Relaxed point defects in LiInS2 (I-42d)

Each is one defect in a periodic cell, named by the atoms that it adds and removes. Nearby atoms may have rearranged, and its site needn't be the most stable one. Unless it was free, the lattice is the bulk crystal's, which may come from another functional.

Cd in place of one In atom (CdIn11Li12S24, charge -1), loosely relaxed in r2SCAN+rVV10:
48
Lattice="2.8329 -8.4987 -5.597 2.8329 8.4987 -5.597 8.4987 -2.8329 5.597" pbc="T T T"
Li 5.68 -2.826 -8.421
In 8.474 -0.045 -8.4
Li 5.651 2.823 -8.415
S 7.102 -1.508 -7.058
S 4.252 -4.21 -7.013
S 4.214 1.524 -7.04
In 5.681 -5.66 -5.608
Li 2.841 -2.821 -5.599
Li 8.463 -2.82 -5.631
Li 14.155 -2.829 -5.596
Cd 5.664 0.004 -5.605
In 11.298 -0.004 -5.607
Li 8.501 2.807 -5.597
In 5.671 5.638 -5.602
S 4.222 -7.082 -4.22
S 7.123 -4.243 -4.199
S 12.776 -4.237 -4.201
S 4.149 -1.451 -4.168
S 9.85 -1.426 -4.217
S 7.192 1.441 -4.168
S 4.213 4.228 -4.206
Li 8.497 -5.667 -2.816
In 5.622 -2.817 -2.827
In 11.347 -2.783 -2.783
Li 2.839 -0.025 -2.796
Li 8.491 0.006 -2.8
In 5.717 2.813 -2.836
In 11.332 2.817 -2.794
S 9.902 -9.956 -1.409
S 7.082 -7.048 -1.436
S 4.255 -4.312 -1.402
S 9.915 -4.293 -1.422
S 1.404 -1.388 -1.383
S 7.085 -1.396 -1.406
S 4.257 1.388 -1.418
S 9.911 1.38 -1.382
S 7.078 4.306 -1.396
In 8.505 -2.847 -0.01
Li 5.672 0 -0.036
Li 11.336 -0.019 -0.013
In 8.493 2.856 -0.006
S 9.937 -7.081 1.369
S 7.05 -4.257 1.398
S 4.304 -1.415 1.36
S 9.948 -1.425 1.406
S 7.042 1.412 1.384
Li 5.654 -2.837 2.779
In 8.495 -0.001 2.795

Cd in place of one In atom (CdIn11Li12S24, charge +1), loosely relaxed in r2SCAN+rVV10:
48
Lattice="2.8329 -8.4987 -5.597 2.8329 8.4987 -5.597 8.4987 -2.8329 5.597" pbc="T T T"
Li 5.671 -2.903 -8.566
S 7.224 -1.681 -7.231
S 4.065 1.595 -7.172
S 4.292 -4.142 -6.979
Cd 5.619 -0.087 -6.416
Li 8.53 -2.912 -5.692
In 5.568 -5.575 -5.432
S 9.772 -1.402 -4.322
S 4.232 4.14 -4.305
S 7.138 -4.164 -4.158
S 12.74 -4.242 -4.24
S 4.166 -7.113 -4.14
S 4.878 -0.705 -3.885
S 6.427 0.729 -3.921
In 5.734 -8.566 -2.893
Li 2.789 -5.633 -2.856
In 11.234 -2.785 -2.925
Li 8.482 -5.64 -2.774
Li 8.511 -0.109 -2.768
In 11.328 2.786 -2.765
Li 8.518 5.646 -2.796
In 5.458 2.78 -2.682
In 5.888 -2.719 -2.636
Li 2.84 0.102 -2.601
S 4.261 -4.201 -1.523
S 7.086 4.18 -1.509
S 9.924 -9.961 -1.393
S 7.057 -7.067 -1.434
S 9.905 -4.232 -1.407
S 1.427 -1.412 -1.399
S 9.864 1.339 -1.434
S 7.232 -1.317 -1.183
S 4.158 1.415 -1.148
Li 11.172 -5.761 -0.19
Li 5.804 -5.49 -0.222
In 8.491 -8.501 -0.027
In 2.861 -2.845 0.006
Li 11.246 -0.042 -0.023
In 8.474 2.794 -0.012
Li 11.334 5.651 -0.009
Li 5.711 0.046 0.075
In 8.59 -2.854 0.154
S 4.379 -1.466 1.342
S 9.948 -7.048 1.352
S 7.044 -4.294 1.425
S 10.03 -1.411 1.52
S 7.056 1.441 1.473
In 8.519 0.019 2.852

Cd in place of one In atom (CdIn11Li12S24, atomic moments summing to 0.7 μB), loosely relaxed in r2SCAN+rVV10:
48
Lattice="2.8329 -8.4987 -5.597 2.8329 8.4987 -5.597 8.4987 -2.8329 5.597" pbc="T T T"
Li 5.654 -2.851 -8.422
In 8.488 -0.024 -8.412
S 7.064 -1.488 -7.078
S 4.243 1.485 -7.067
S 4.243 -4.219 -7.015
In 5.667 -5.666 -5.609
Li 8.453 -2.817 -5.606
In 11.308 -0.009 -5.613
Li 2.845 2.793 -5.588
Li 8.517 2.813 -5.59
In 5.67 5.64 -5.594
Cd 5.657 -0.009 -5.548
S 4.21 -7.091 -4.224
S 7.106 -4.239 -4.204
S 12.775 -4.245 -4.211
S 4.147 -1.478 -4.174
S 9.845 -1.418 -4.216
S 7.172 1.463 -4.172
S 4.217 4.216 -4.203
Li 2.84 -5.67 -2.822
Li 8.487 -5.672 -2.82
In 5.626 -2.831 -2.796
In 11.322 -2.819 -2.802
Li 2.832 -0.037 -2.787
Li 8.488 -0.004 -2.792
In 5.695 2.812 -2.792
In 11.333 2.82 -2.792
Li 8.489 5.656 -2.806
S 9.902 -9.967 -1.409
S 7.08 -7.048 -1.429
S 4.248 -4.319 -1.39
S 9.898 -4.297 -1.425
S 1.408 -1.395 -1.381
S 7.08 -1.391 -1.403
S 4.244 1.37 -1.407
S 9.912 1.364 -1.391
S 7.074 4.306 -1.384
Li 11.326 -5.673 -0.01
In 8.494 -2.849 -0.004
Li 5.658 -0.009 -0.019
In 8.487 2.833 0.004
Li 11.319 5.663 -0.004
S 9.934 -7.088 1.378
S 7.046 -4.261 1.404
S 4.299 -1.426 1.379
S 9.951 -1.436 1.4
S 7.033 1.4 1.385
In 8.49 -0.014 2.792
